Relaxed structures: Fm-3m Ag(100) on F-43m InSb(100)

5 cells of Ag(100) on 2 of InSb(100), with [031] along [001]; the film is strained by +1.1% and +1.1% in the plane and −1.6% along its normal. The learned potential PET-MAD placed the film on the substrate, for up to three pairs of terminations. DFT then relaxed up to 6 Å on each side of the interface, with the rest of the substrate held and the rest of the film rigid, and the same atoms of each slab alone.

The interface (Ag30In14Sb14), relaxed in r2SCAN+rVV10:
58
Lattice="4.6157 4.6157 0 -4.6157 4.6157 0 0 0 46.08" pbc="T T F"
Sb -0.364 2.307 7.035
Sb 0.401 6.923 7.037
In -2.288 6.902 7.06
In -4.61 4.614 8.732
In 0.002 4.613 8.73
Sb -2.303 4.629 10.389
Sb 2.312 4.602 10.386
In -2.308 2.308 12.002
In 2.308 2.308 12.002
Sb 0 2.308 13.634
Sb 0 6.923 13.634
In 0 0 15.266
In 0 4.616 15.266
Sb -2.308 4.616 16.898
Sb 2.308 4.616 16.898
In -2.308 2.308 18.53
In 2.308 2.308 18.53
Sb 0 2.308 20.162
Sb 0 6.923 20.162
In 0 0 21.794
In 0 4.616 21.794
Sb -2.293 4.598 23.434
Sb 2.288 4.557 23.405
In 2.318 6.878 25.034
In 2.205 2.259 25.115
Sb -0.019 7.068 26.664
Sb -0.163 1.423 26.821
In 0.779 4.248 27.101
Ag -1.127 3.069 29.041
Ag -3.839 3.997 28.983
Ag 1.688 2.138 29.07
Ag 2.639 4.911 29.062
Ag -0.218 5.867 29.176
Ag -2.048 4.885 31.042
Ag -0.168 1.204 31.071
Ag 0.751 3.991 31.059
Ag 1.688 6.771 31.065
Ag -1.11 7.7 31.091
Ag 1.668 2.132 33.063
Ag -1.092 3.062 33.066
Ag -3.869 3.979 33.075
Ag 2.586 4.915 33.08
Ag -0.183 5.826 33.055
Ag -0.179 1.213 35.064
Ag 0.744 3.982 35.064
Ag -2.025 4.906 35.064
Ag 1.667 6.752 35.064
Ag -1.102 7.675 35.064
Ag 1.664 2.134 37.083
Ag -1.105 3.057 37.083
Ag -3.875 3.981 37.083
Ag 2.587 4.904 37.083
Ag -0.182 5.827 37.083
Ag -0.183 1.213 39.056
Ag 0.74 3.982 39.056
Ag -2.029 4.905 39.056
Ag 1.664 6.752 39.056
Ag -1.106 7.675 39.056

The strained slab of Fm-3m Ag(100) alone (Ag30), relaxed in r2SCAN+rVV10:
30
Lattice="4.6157 4.6157 0 -4.6157 4.6157 0 0 0 23.04" pbc="T T F"
Ag 1.531 2.369 6.523
Ag -1.239 3.292 6.523
Ag -4.008 4.215 6.523
Ag 2.454 5.138 6.523
Ag -0.316 6.062 6.523
Ag -0.315 1.445 8.496
Ag 0.608 4.214 8.496
Ag -2.161 5.137 8.496
Ag 1.531 6.984 8.496
Ag -1.238 7.907 8.496
Ag 1.532 2.367 10.515
Ag -1.237 3.29 10.515
Ag -4.007 4.213 10.515
Ag 2.455 5.136 10.515
Ag -0.314 6.06 10.515
Ag -0.313 1.444 12.525
Ag 0.61 4.213 12.525
Ag -2.159 5.136 12.525
Ag 1.534 6.983 12.525
Ag -1.236 7.906 12.525
Ag 1.53 2.365 14.544
Ag -1.239 3.288 14.544
Ag -4.008 4.211 14.544
Ag 2.453 5.135 14.544
Ag -0.316 6.058 14.544
Ag -0.316 1.444 16.517
Ag 0.607 4.213 16.517
Ag -2.163 5.136 16.517
Ag 1.53 6.982 16.517
Ag -1.24 7.906 16.517

The interface (Ag30In14Sb14), relaxed in r2SCAN+rVV10:
58
Lattice="4.6157 4.6157 0 -4.6157 4.6157 0 0 0 48" pbc="T T F"
Sb 0.006 2.305 7.03
In 0.005 0.554 9.137
In 0.006 4.045 9.142
Sb -2.301 4.619 10.666
Sb 2.311 4.62 10.668
In -2.288 6.929 12.326
In 2.287 6.929 12.325
Sb 0 2.308 13.948
Sb 0 6.923 13.948
In 0 0 15.58
In 0 4.616 15.58
Sb -2.308 4.616 17.212
Sb 2.308 4.616 17.212
In -2.308 2.308 18.844
In 2.308 2.308 18.844
Sb 0 2.308 20.476
Sb 0 6.923 20.476
In 0 0 22.108
In 0 4.616 22.108
Sb -2.308 4.616 23.74
Sb 2.308 4.616 23.74
In -2.343 2.353 25.378
In -2.304 6.883 25.371
Sb -0.018 2.256 26.994
Sb -0.013 6.768 27.061
In 3.941 4.519 28.547
In 0.721 4.42 28.742
Sb -2.299 5.122 29.145
Ag -1.206 3.25 30.93
Ag 2.465 5.157 30.887
Ag 1.551 2.441 30.962
Ag -0.295 6.07 30.989
Ag -4.049 4.175 31.062
Ag -0.325 1.474 32.956
Ag 0.628 4.21 32.968
Ag -2.158 5.141 32.985
Ag 1.549 6.962 32.953
Ag -1.237 7.911 32.998
Ag 1.529 2.369 34.976
Ag -1.238 3.296 34.972
Ag -4.002 4.218 34.965
Ag 2.466 5.143 34.98
Ag -0.3 6.059 34.97
Ag -0.309 1.447 36.969
Ag 0.614 4.217 36.969
Ag -2.155 5.14 36.969
Ag 1.537 6.986 36.969
Ag -1.232 7.909 36.969
Ag 1.534 2.368 38.988
Ag -1.236 3.292 38.988
Ag -4.005 4.215 38.988
Ag 2.457 5.138 38.988
Ag -0.312 6.061 38.988
Ag -0.313 1.447 40.961
Ag 0.61 4.216 40.961
Ag -2.159 5.139 40.961
Ag 1.533 6.986 40.961
Ag -1.236 7.909 40.961
